Relaxed structures from a DFT study of an O vacancy near the interface of amorphous Al2O3 on amorphous In3GaZn2O8

They can include metastable forms and reference structures, such as a clean host or a free molecule. Learned potentials proposed many of the starting structures, and made any amorphous part.

A periodic cell (Al52Ga10In30O157Zn20, charge +1, net moment 1 μB), relaxed in r2SCAN:
269
Lattice="11 0 0 0 11 0 0 0 26.1985" pbc="T T T"
O 7.612 9.436 0.231
O 0.416 10.144 0.211
In 8.346 3.477 0.359
In 2.6 3.809 0.564
O 5.666 7.138 0.64
Zn 3.547 0.406 0.748
Zn 6.958 0.144 0.846
Ga 5.816 5.247 1.047
O 6.026 3.145 1.126
O 9.382 5.085 1.106
In 9.476 9.159 1.085
In 3.62 7.56 1.158
O 1.453 7.81 1.202
O 3.927 5.274 1.436
In 0.187 6.124 1.387
Zn 0.081 2.604 1.574
O 9.234 2.275 1.807
O 3.315 9.769 1.751
O 3.337 2.094 1.877
Zn 1.385 9.77 1.988
O 1.153 4.091 2.253
O 9.546 7.477 2.353
O 0.88 0.928 2.505
O 8.845 10.555 2.557
O 5.912 10.948 2.565
In 5.417 2.031 2.723
O 6.664 5.522 2.731
Zn 8.59 5.71 2.77
O 4.235 7.492 3.243
Zn 4.049 4.924 3.337
Ga 10.36 0.227 3.376
Ga 2.345 1.694 3.439
Zn 8.918 2.772 3.623
O 0.67 6.641 3.644
O 0.221 9.544 3.622
In 4.304 9.637 3.623
O 7.203 1.977 3.965
O 4.754 3.365 4.09
Ga 10.185 7.82 4.076
O 9.565 4.514 4.242
In 7.343 10.833 4.233
O 3.394 0.44 4.308
In 0.759 4.603 4.284
Zn 2.5 7.18 4.279
In 6.37 6.64 4.536
O 10.018 1.432 4.679
O 1.72 2.715 4.843
O 2.868 5.348 4.763
O 8.33 7.444 4.795
O 2.871 8.825 5.252
Zn 1.088 9.568 5.423
In 6.169 2.871 5.615
O 6.925 4.921 5.75
O 8.637 10.176 5.745
O 6.082 0.4 5.897
O 10.726 8.131 5.872
Zn 4.111 0.624 6.099
O 5.205 7.01 6.24
In 9.142 4.433 6.331
Zn 1.011 1.754 6.393
O 0.73 4.942 6.402
In 2.799 4.126 6.465
In 9.316 0.94 6.634
O 4.326 2.531 6.593
O 7.909 2.699 6.789
In 8.746 8.273 6.78
O 0.653 10.824 6.861
Zn 0.388 6.675 7.039
In 3.861 8.303 7.118
O 10.411 2.671 7.192
Zn 5.819 5.475 7.296
O 9.371 6.189 7.513
O 4.184 10.358 7.637
O 2.009 2.641 7.831
O 1.749 7.904 7.828
In 6.406 10.736 7.92
O 7.088 8.692 7.961
O 4.061 4.81 8.092
Ga 0.798 9.556 8.227
O 8.349 0.528 8.448
In 3.945 2.517 8.692
O 10.091 9.021 8.731
O 5.872 1.645 8.881
In 7.662 2.733 8.904
O 6.75 4.796 8.904
In 0.294 3.044 9.103
Zn 8.563 5.573 9.219
O 4.328 8.04 9.217
O 9.339 3.811 9.734
Zn 2.22 7.547 9.787
O 1.756 9.683 9.809
In 6.508 8.161 9.899
In 3.918 10.108 9.863
O 10.84 1.179 10
O 3.284 1.088 10.086
In 4.749 5.22 10.059
O 6.06 10.209 10.158
In 9.145 0.066 10.3
Ga 10.107 8.02 10.315
O 1.782 3.745 10.374
O 8.454 7.162 10.362
Zn 1.466 0.454 10.633
O 0.49 6.885 10.583
O 4.596 3.254 10.678
Zn 5.837 1.546 10.899
O 7.862 1.666 10.928
O 3.144 6.344 11.039
O 5.962 6.505 11.141
Ga 2.961 2.744 11.542
O 9.81 9.481 11.51
In 1.389 5.308 11.823
In 9.086 3.003 11.919
O 3.691 9.532 11.996
Zn 7.806 6.423 12.13
O 1.988 1.319 12.28
In 4.441 7.478 12.296
O 10.785 3.979 12.394
O 7.846 4.572 12.596
O 5.235 1.22 12.695
O 6.206 8.566 12.682
O 2.882 4.084 12.818
Zn 5.471 10.336 12.82
O 9.951 1.359 13.231
Ga 9.892 8.95 13.3
O 8.665 7.563 13.484
Ga 0.763 1.429 13.592
In 2.421 9.469 13.639
O 0.598 8.372 13.711
O 0.877 5.657 13.984
O 3.364 7.527 14.007
Al 10.916 4.223 14.119
Ga 5.854 2.049 14.19
O 5.636 3.891 14.268
Al 7.473 4.232 14.288
O 7.677 2.418 14.405
Zn 3.803 4.486 14.358
In 7.098 8.495 14.584
O 1.281 10.957 14.572
O 0.876 2.877 14.716
O 6.336 10.455 14.668
O 9.395 9.922 14.817
Al 0.731 7.08 14.926
O 9.394 4.509 14.966
In 9.1 1.072 15.192
O 7.243 5.712 15.358
O 3.035 9.39 15.71
O 10.184 7.246 15.835
O 5.227 1.571 15.921
O 4.022 5.766 15.902
Al 8.948 5.959 15.932
Al 3.611 7.638 15.852
O 5.593 7.684 15.949
O 1.89 6.878 16.21
Al 6.122 0.062 16.287
O 2.977 3.519 16.269
Al 9.749 8.951 16.301
Al 1.791 10.526 16.265
Al 5.739 5.855 16.403
Al 1.193 2.639 16.473
O 8.062 8.466 16.618
O 10.351 2.063 16.674
Al 2.351 5.191 16.69
O 7.804 0.402 16.787
O 2.018 1.143 16.885
Al 4.518 2.871 16.945
O 0.266 9.711 16.945
O 0.62 4.302 17.054
O 5.715 4.182 17.232
Al 9.76 3.568 17.431
O 5.483 9.851 17.401
O 8.872 5.149 17.506
Al 6.524 8.28 17.492
O 8.021 2.878 17.85
O 3.834 7.761 17.857
O 6.608 6.412 17.974
Al 7.254 4.458 18.115
O 2.577 10.26 18.222
Al 7.906 1.217 18.351
O 4.19 2.024 18.442
O 2.534 5.306 18.442
Al 4.076 9.41 18.356
Al 2.524 1.132 18.71
Al 0.822 9.614 18.68
O 1.414 2.573 18.835
Al 2.704 6.964 18.948
Al 1.106 4.372 19.092
O 6.465 0.601 19.192
O 10.17 3.493 19.227
O 1.32 7.996 19.175
O 6.831 8.562 19.247
O 10.148 9.09 19.302
O 9.319 0.883 19.377
O 0.032 5.743 19.502
O 0.777 0.205 19.575
Al 10.876 1.855 19.561
Al 7.216 6.832 19.689
Al 5.056 1.546 19.95
O 7.499 4.746 19.877
Al 10.665 7.441 19.942
Al 9.424 5.045 20.021
O 8.919 6.818 20.069
O 4.535 9.373 20.149
Al 6.387 10.001 20.308
Al 9.483 10.36 20.286
O 3.35 0.88 20.405
O 3.449 6.793 20.535
O 5.9 2.844 20.945
O 1.865 4.315 20.888
O 5.94 6.409 20.872
O 7.976 10.222 21.101
O 0.436 1.91 21.296
Al 6.128 4.657 21.299
Al 4.834 7.782 21.287
O 5.557 0.367 21.416
Al 0.956 0.194 21.464
Al 3.795 10.483 21.503
Al 2.97 5.501 21.623
O 2.084 9.83 21.569
O 9.783 4.675 21.731
O 0.168 7.427 21.655
O 10.418 10.406 21.761
O 6.187 8.781 21.968
Al 1.412 3.092 22.079
O 4.386 4.581 22.199
Al 6.459 1.697 22.255
Al 1.729 8.153 22.408
Al 0.181 5.755 22.557
O 3.658 8.278 22.593
O 8.151 2.151 22.69
Al 7.596 9.505 22.667
O 7.177 4.779 22.814
O 1.955 6.319 22.798
Al 8.738 3.879 22.914
O 2.811 2.397 22.968
O 0.715 4.061 23.309
O 3.977 10.892 23.342
O 1.008 0.425 23.448
Al 4.169 3.398 23.503
O 9.038 8.87 23.493
Al 10.51 10 23.459
O 7.06 10.986 23.64
O 5.604 2.349 23.691
Al 2.645 0.872 23.874
O 0.8 8.809 23.891
O 10.173 5.94 24.002
O 5.071 6.412 24.102
Al 8.384 1.226 24.235
Al 6.613 5.713 24.234
Al 4.176 7.864 24.213
Al 5.408 10.744 24.385
Al 9.367 7.381 24.476
O 9.827 0.29 24.592
O 9.291 3.511 24.57
O 7.65 7.054 24.83
O 5.431 9.041 24.821
Al 10.99 4.123 24.898
O 4.06 3.407 25.283
Al 0.496 0.738 25.371
O 2.89 8.072 25.381
O 2.32 0.8 25.558
Al 5.714 2.556 25.597
O 6.645 4.577 25.592
O 7.485 1.726 25.677
Al 1.101 8.465 25.657
O 0.36 2.485 25.817
Al 6.618 8.152 25.799
O 5.209 0.718 25.874
O 1.097 5.063 25.945
O 10.338 7.823 25.88

A periodic cell (Al52Ga10In30O157Zn20, charge +2), relaxed in r2SCAN:
269
Lattice="11 0 0 0 11 0 0 0 26.1985" pbc="T T T"
O 0.418 10.12 0.22
O 7.646 9.362 0.276
In 8.329 3.391 0.401
In 2.593 3.733 0.503
Zn 6.89 0.08 0.748
Zn 3.565 0.431 0.723
O 5.67 7.096 0.657
O 9.479 4.976 1.073
Ga 5.825 5.196 1.055
In 9.487 9.077 1.144
O 6.043 3.023 1.171
In 3.638 7.526 1.172
O 1.468 7.791 1.209
O 3.922 5.241 1.394
In 0.269 6.057 1.354
Zn 10.994 2.634 1.619
O 3.365 9.759 1.688
O 3.351 2.131 1.842
O 9.161 2.219 1.924
Zn 1.451 9.815 1.914
O 1.167 4.081 2.26
O 0.876 0.975 2.516
O 9.645 7.359 2.468
O 6.016 10.817 2.482
O 6.769 5.497 2.664
In 5.468 1.844 2.793
Zn 8.686 5.523 2.764
O 9.025 10.337 2.779
Zn 3.928 4.741 3.22
O 4.356 7.518 3.252
Ga 2.354 1.744 3.395
Ga 10.505 0.164 3.489
In 4.257 9.667 3.586
O 0.953 6.644 3.67
O 0.546 9.576 3.668
Zn 8.845 2.507 3.782
Ga 10.629 7.905 3.91
O 4.929 3.399 3.992
O 3.58 0.611 4.154
O 7.131 1.64 4.233
O 9.591 4.371 4.224
In 0.775 4.614 4.287
In 6.263 6.701 4.345
In 7.379 10.351 4.265
Zn 2.806 7.112 4.54
O 2.916 5.219 4.732
O 7.713 8.167 4.681
O 10.052 1.274 4.837
O 1.737 2.712 4.849
O 5.508 9.977 5.214
O 2.965 8.857 5.342
In 6.28 3.113 5.543
O 7.096 5.065 5.644
O 10.505 8.21 5.713
Zn 1.19 9.437 5.689
Zn 4.438 0.553 5.936
O 5.037 6.792 6.055
In 9.208 4.437 6.33
O 8.074 10.45 6.343
Zn 0.992 1.739 6.367
In 2.833 4.065 6.435
O 0.712 5.007 6.393
O 4.548 2.403 6.513
In 8.567 8.336 6.679
O 7.928 2.711 6.8
In 9.358 0.97 6.867
In 4.636 8.635 6.856
O 0.506 10.862 6.897
Zn 0.256 6.753 6.995
O 10.457 2.755 7.206
Zn 5.88 5.522 7.245
O 9.294 6.311 7.347
O 4.624 10.603 7.687
O 2.094 2.605 7.794
O 1.393 8.059 7.776
O 6.808 8.54 7.848
O 4.134 4.673 7.98
Ga 0.531 9.652 8.326
In 6.742 10.726 8.333
In 4.07 2.341 8.593
O 6.888 4.86 8.729
O 9.821 9.039 8.661
O 8.549 0.721 8.849
In 7.709 2.865 8.915
O 4.207 8.066 8.94
O 6.005 1.67 9.041
In 0.394 3.198 9.057
Zn 8.565 5.785 9.09
O 9.444 4.066 9.619
Zn 1.919 7.7 9.638
In 6.282 7.935 9.776
O 1.64 9.765 9.815
In 3.915 10.012 9.8
In 4.125 5.296 9.941
O 3.398 0.972 9.985
O 10.99 1.383 10.011
O 1.803 4.106 10.307
Ga 9.836 8.216 10.328
O 6.07 9.976 10.3
O 8.249 7.23 10.379
Zn 1.608 0.587 10.567
O 4.433 3.327 10.611
O 0.192 7.024 10.58
In 9.333 0.607 10.953
Zn 5.787 1.869 11.009
O 5.604 6.356 10.956
O 2.842 6.648 10.96
O 7.837 2.129 11.07
Ga 2.842 3.071 11.575
O 9.72 9.623 11.582
In 8.963 3.721 11.678
In 1.196 5.602 11.857
O 3.766 9.479 11.986
O 2.038 1.56 12.211
Zn 7.581 6.779 12.23
In 4.349 7.368 12.312
O 10.806 3.998 12.373
Zn 5.621 10.203 12.605
O 5.373 1.127 12.68
O 7.685 4.92 12.676
O 6.223 8.255 12.743
O 2.9 4.471 12.757
O 9.998 1.145 13.066
Ga 9.941 9.06 13.356
Ga 0.777 1.417 13.503
O 8.736 7.674 13.565
In 2.504 9.457 13.649
O 0.633 8.428 13.76
O 0.757 5.73 13.988
O 3.344 7.492 14.044
Al 10.883 4.244 14.116
Ga 5.899 2.01 14.171
O 5.615 3.849 14.254
Al 7.432 4.284 14.312
O 7.712 2.468 14.373
Zn 3.816 4.531 14.375
O 1.408 0.012 14.513
O 0.838 2.869 14.638
O 6.333 10.393 14.602
In 7.104 8.458 14.661
O 9.355 4.545 14.92
O 9.455 9.988 14.899
Al 0.707 7.13 14.981
In 9.094 1.087 15.143
O 7.226 5.735 15.407
O 3.043 9.377 15.729
O 5.232 1.538 15.882
O 10.175 7.269 15.906
Al 3.606 7.624 15.895
O 4.025 5.762 15.951
Al 8.95 5.963 15.952
O 5.583 7.68 16.001
Al 6.114 0.018 16.234
O 2.982 3.508 16.207
O 1.884 6.854 16.231
Al 1.808 10.538 16.25
Al 1.179 2.63 16.398
Al 9.748 8.979 16.368
Al 5.733 5.86 16.462
O 10.34 2.071 16.607
O 7.777 0.412 16.746
Al 2.347 5.167 16.708
O 8.054 8.499 16.666
O 2.001 1.157 16.878
Al 4.529 2.85 16.905
O 0.301 9.72 16.945
O 0.631 4.269 17.028
O 5.726 4.16 17.229
O 5.481 9.851 17.405
Al 9.76 3.535 17.453
O 8.88 5.117 17.504
Al 6.518 8.281 17.531
O 8.029 2.853 17.866
O 3.825 7.757 17.88
O 6.613 6.397 18.008
Al 7.261 4.432 18.128
O 2.585 10.277 18.223
Al 7.898 1.183 18.333
O 4.199 2.016 18.412
Al 4.074 9.412 18.368
O 2.532 5.278 18.458
Al 2.538 1.141 18.701
Al 0.839 9.604 18.68
O 1.416 2.55 18.881
Al 2.703 6.942 18.965
Al 1.112 4.342 19.127
O 6.471 0.578 19.201
O 10.178 3.468 19.24
O 1.329 7.987 19.189
O 6.822 8.546 19.277
O 10.147 9.063 19.274
O 9.321 0.852 19.357
O 0.033 5.721 19.499
O 0.763 0.17 19.604
Al 10.878 1.825 19.589
Al 7.221 6.816 19.714
Al 5.064 1.537 19.929
O 7.509 4.729 19.889
Al 10.674 7.422 19.946
Al 9.428 5.029 20.036
O 8.926 6.803 20.087
O 4.53 9.36 20.163
Al 6.388 9.989 20.328
Al 9.492 10.331 20.277
O 3.368 0.876 20.387
O 3.448 6.767 20.549
O 5.902 2.832 20.932
O 1.852 4.296 20.917
O 5.944 6.392 20.893
O 7.988 10.19 21.105
O 0.422 1.874 21.326
Al 6.129 4.64 21.307
Al 4.832 7.765 21.298
O 5.56 0.354 21.424
Al 0.944 0.155 21.482
Al 3.795 10.489 21.491
Al 2.973 5.476 21.642
O 2.097 9.812 21.589
O 9.782 4.658 21.748
O 0.183 7.393 21.662
O 10.415 10.351 21.77
O 6.182 8.767 21.985
Al 1.404 3.06 22.098
Al 6.465 1.689 22.235
O 4.391 4.554 22.204
Al 1.74 8.119 22.423
Al 0.19 5.719 22.572
O 3.659 8.223 22.616
O 8.16 2.109 22.676
Al 7.613 9.464 22.668
O 7.175 4.738 22.827
O 1.957 6.281 22.825
Al 8.735 3.836 22.914
O 2.812 2.361 22.971
O 0.695 4.011 23.331
O 3.966 10.858 23.34
O 1 0.386 23.47
Al 4.183 3.355 23.492
O 9.041 8.818 23.516
Al 10.509 9.96 23.473
O 7.077 10.933 23.649
O 5.624 2.318 23.683
Al 2.638 0.841 23.881
O 0.797 8.766 23.908
O 10.204 5.903 24.041
O 5.085 6.363 24.144
Al 8.382 1.182 24.222
Al 4.189 7.816 24.231
Al 6.621 5.651 24.262
Al 5.412 10.692 24.348
Al 9.375 7.337 24.505
O 9.822 0.253 24.599
O 9.255 3.486 24.582
O 5.451 9 24.833
Al 10.944 4.12 24.909
O 7.667 6.983 24.869
O 4.081 3.364 25.271
Al 0.473 0.732 25.38
O 2.901 8.04 25.395
O 2.3 0.833 25.569
Al 5.725 2.52 25.605
O 6.634 4.5 25.623
O 7.494 1.663 25.676
Al 1.114 8.433 25.663
O 5.202 0.677 25.83
Al 6.63 8.1 25.814
O 0.294 2.468 25.867
O 1.135 5.021 25.915
O 10.344 7.774 25.925

A periodic cell (Al52Ga10In30O157Zn20), relaxed in r2SCAN:
269
Lattice="11 0 0 0 11 0 0 0 26.1985" pbc="T T T"
O 7.577 9.471 0.229
O 0.363 10.063 0.23
In 8.247 3.522 0.396
In 2.565 3.732 0.635
O 5.567 7.171 0.639
Zn 3.629 0.289 0.794
Zn 7.028 0.253 0.802
O 9.263 5.169 1.004
Ga 5.734 5.267 1.037
O 5.98 3.185 1.143
In 3.503 7.48 1.142
In 9.429 9.111 1.076
O 1.347 7.734 1.18
O 3.857 5.219 1.404
In 0.12 6.028 1.422
Zn 0.05 2.436 1.635
O 9.179 2.239 1.718
O 3.332 9.649 1.831
O 3.29 2.024 1.903
Zn 1.386 9.713 1.998
O 1.044 3.994 2.277
O 5.902 0.116 2.382
O 9.453 7.49 2.397
O 0.858 0.795 2.564
O 8.829 10.515 2.563
O 6.553 5.617 2.731
Zn 8.477 5.731 2.696
In 5.325 2.11 2.778
O 4.002 7.204 3.216
Zn 4.078 5.143 3.405
Ga 10.308 0.104 3.485
Ga 2.344 1.533 3.475
Zn 8.846 2.729 3.54
O 0.565 6.526 3.633
O 0.224 9.45 3.632
In 4.475 9.424 3.656
O 7.142 1.957 3.957
O 9.421 4.511 4.021
Ga 10.172 7.754 4.114
In 7.193 10.699 4.149
O 4.69 3.506 4.187
O 3.568 0.379 4.261
In 0.63 4.444 4.324
Zn 2.323 7.125 4.294
In 6.349 6.883 4.508
O 10.021 1.496 4.605
O 2.641 5.288 4.837
O 1.752 2.579 4.881
O 8.455 7.202 4.971
O 2.946 8.711 5.231
Zn 1.176 9.479 5.369
In 6.279 2.896 5.623
O 8.759 10.159 5.56
O 6.805 5.013 5.657
O 10.796 8.112 5.899
Zn 4.27 0.507 6.048
O 6.301 0.473 5.992
In 8.919 4.985 6.061
In 3.11 3.888 6.205
O 0.079 4.852 6.314
O 5.238 7.058 6.286
In 9.127 1.046 6.463
Zn 1.147 1.588 6.507
O 4.494 2.384 6.617
O 8.103 2.964 6.735
In 8.823 8.413 6.844
O 1.155 10.656 6.851
Zn 0.352 6.582 7.06
In 3.853 8.28 7.147
Zn 5.85 5.528 7.305
O 10.588 1.985 7.508
O 9.311 6.434 7.63
O 4.259 10.326 7.632
O 2.1 2.83 7.735
O 1.752 7.769 7.873
O 4.154 4.755 8.049
O 7.156 8.766 8.041
In 6.397 10.771 8.019
Ga 0.905 9.483 8.217
O 8.334 0.563 8.37
In 3.977 2.559 8.704
In 7.765 2.781 8.846
O 10.151 9.169 8.798
O 5.93 1.728 8.909
O 6.809 4.834 8.897
In 0.361 3.032 9.086
Zn 8.613 5.61 9.248
O 4.344 8.049 9.255
O 9.428 3.863 9.691
Zn 2.267 7.512 9.819
O 1.783 9.672 9.841
In 3.918 10.129 9.882
O 3.23 1.104 10.015
In 4.814 5.216 10.035
In 6.551 8.195 9.969
In 9.258 0.067 10.148
O 6.039 10.242 10.212
Ga 10.148 8.057 10.345
O 10.822 1.365 10.383
O 1.825 3.741 10.379
O 8.496 7.202 10.415
O 0.52 6.907 10.615
Zn 1.461 0.453 10.669
O 4.622 3.263 10.707
Zn 5.949 1.637 10.917
O 7.945 1.665 10.863
O 3.194 6.311 11.053
O 6.007 6.49 11.159
O 9.843 9.522 11.518
Ga 2.99 2.746 11.555
In 9.241 2.932 11.839
In 1.425 5.306 11.838
O 3.715 9.535 12.008
Zn 7.878 6.365 12.14
O 2.084 1.293 12.323
In 4.475 7.476 12.297
O 10.84 4.002 12.418
O 7.953 4.512 12.588
O 6.243 8.583 12.647
O 5.293 1.24 12.681
O 2.894 4.075 12.841
Zn 5.511 10.356 12.772
O 10.006 1.394 13.298
Ga 9.912 8.964 13.296
O 8.691 7.563 13.488
Ga 0.823 1.438 13.607
In 2.448 9.476 13.648
O 0.617 8.382 13.724
O 0.903 5.665 14.01
O 3.394 7.535 14.006
Al 10.951 4.222 14.144
Ga 5.878 2.054 14.198
O 5.673 3.9 14.238
Al 7.524 4.208 14.275
Zn 3.836 4.484 14.361
O 7.689 2.407 14.466
In 7.12 8.507 14.566
O 1.305 10.954 14.587
O 0.925 2.884 14.734
O 6.336 10.452 14.661
O 9.401 9.919 14.818
Al 0.747 7.091 14.94
O 9.436 4.493 15.02
In 9.134 1.074 15.21
O 7.273 5.702 15.343
O 3.056 9.39 15.722
O 5.234 1.571 15.922
O 4.04 5.769 15.897
Al 8.963 5.968 15.944
O 10.202 7.252 15.85
Al 3.632 7.64 15.852
O 5.612 7.684 15.931
O 1.913 6.89 16.218
Al 6.135 0.062 16.282
O 3 3.527 16.283
Al 9.758 8.957 16.305
Al 1.813 10.528 16.277
Al 5.762 5.853 16.381
Al 1.221 2.646 16.492
O 8.071 8.462 16.615
O 10.383 2.062 16.687
Al 2.368 5.197 16.692
O 7.819 0.394 16.788
O 2.049 1.149 16.889
O 0.275 9.723 16.945
Al 4.532 2.87 16.952
O 0.639 4.317 17.041
O 5.729 4.183 17.215
Al 9.772 3.582 17.394
O 5.487 9.851 17.391
O 8.88 5.165 17.524
Al 6.528 8.28 17.483
O 8.032 2.887 17.826
O 3.847 7.759 17.864
O 6.608 6.416 17.959
Al 7.256 4.461 18.109
O 2.582 10.267 18.225
Al 7.909 1.23 18.343
Al 4.08 9.414 18.349
O 2.541 5.313 18.448
O 4.203 2.042 18.455
Al 2.538 1.148 18.718
Al 0.824 9.632 18.683
O 1.424 2.587 18.826
Al 2.7 6.973 18.951
Al 1.098 4.385 19.084
O 6.462 0.619 19.169
O 10.186 3.506 19.188
O 1.319 8.013 19.169
O 6.811 8.565 19.241
O 10.143 9.109 19.29
O 9.319 0.899 19.371
Al 10.877 1.868 19.55
O 0.029 5.77 19.452
O 0.775 0.22 19.574
Al 7.197 6.833 19.686
O 7.486 4.763 19.866
Al 10.652 7.455 19.919
Al 5.069 1.571 19.969
Al 9.421 5.056 19.958
O 8.909 6.828 20.038
O 4.518 9.387 20.145
Al 6.369 10.018 20.29
Al 9.472 10.375 20.277
O 3.341 0.911 20.408
O 3.414 6.806 20.554
O 1.825 4.333 20.908
O 5.916 6.421 20.87
O 5.904 2.862 20.967
O 7.96 10.231 21.076
O 0.424 1.92 21.291
Al 6.124 4.665 21.316
Al 4.809 7.795 21.301
O 5.557 0.394 21.39
Al 0.942 0.208 21.478
Al 3.783 10.514 21.487
O 9.823 4.653 21.638
Al 2.929 5.519 21.649
O 0.138 7.447 21.634
O 2.069 9.843 21.559
O 10.398 10.425 21.759
O 6.152 8.811 21.974
Al 1.365 3.111 22.096
O 4.35 4.596 22.208
Al 6.496 1.702 22.301
Al 1.689 8.17 22.402
Al 0.099 5.768 22.533
O 3.61 8.276 22.599
O 8.161 2.293 22.688
Al 7.545 9.584 22.663
O 7.17 4.864 22.827
O 1.873 6.317 22.817
O 2.755 2.419 23.01
Al 8.804 4.091 22.975
O 0.628 4.056 23.341
O 3.971 10.921 23.302
O 1.008 0.429 23.455
Al 4.133 3.414 23.513
O 8.966 8.904 23.485
Al 10.439 10.005 23.452
O 7.023 0.09 23.575
O 5.578 2.399 23.687
O 9.81 5.889 23.784
Al 2.646 0.867 23.9
O 0.737 8.815 23.877
O 4.979 6.427 24.105
Al 6.534 5.762 24.237
Al 4.12 7.899 24.227
Al 8.529 1.494 24.258
Al 9.232 7.381 24.433
Al 5.402 10.793 24.355
O 9.822 0.32 24.594
O 9.328 3.355 24.601
O 7.534 7.112 24.849
O 5.369 9.09 24.821
Al 0.054 3.856 24.972
O 3.995 3.387 25.295
Al 0.53 0.606 25.384
O 2.808 8.056 25.375
O 2.35 0.61 25.58
Al 5.662 2.565 25.594
O 6.585 4.609 25.579
Al 1.015 8.409 25.642
O 7.451 1.781 25.654
O 5.17 0.756 25.828
O 10.261 7.762 25.81
Al 6.535 8.212 25.834
O 0.454 2.336 25.872
O 1.015 4.956 25.967
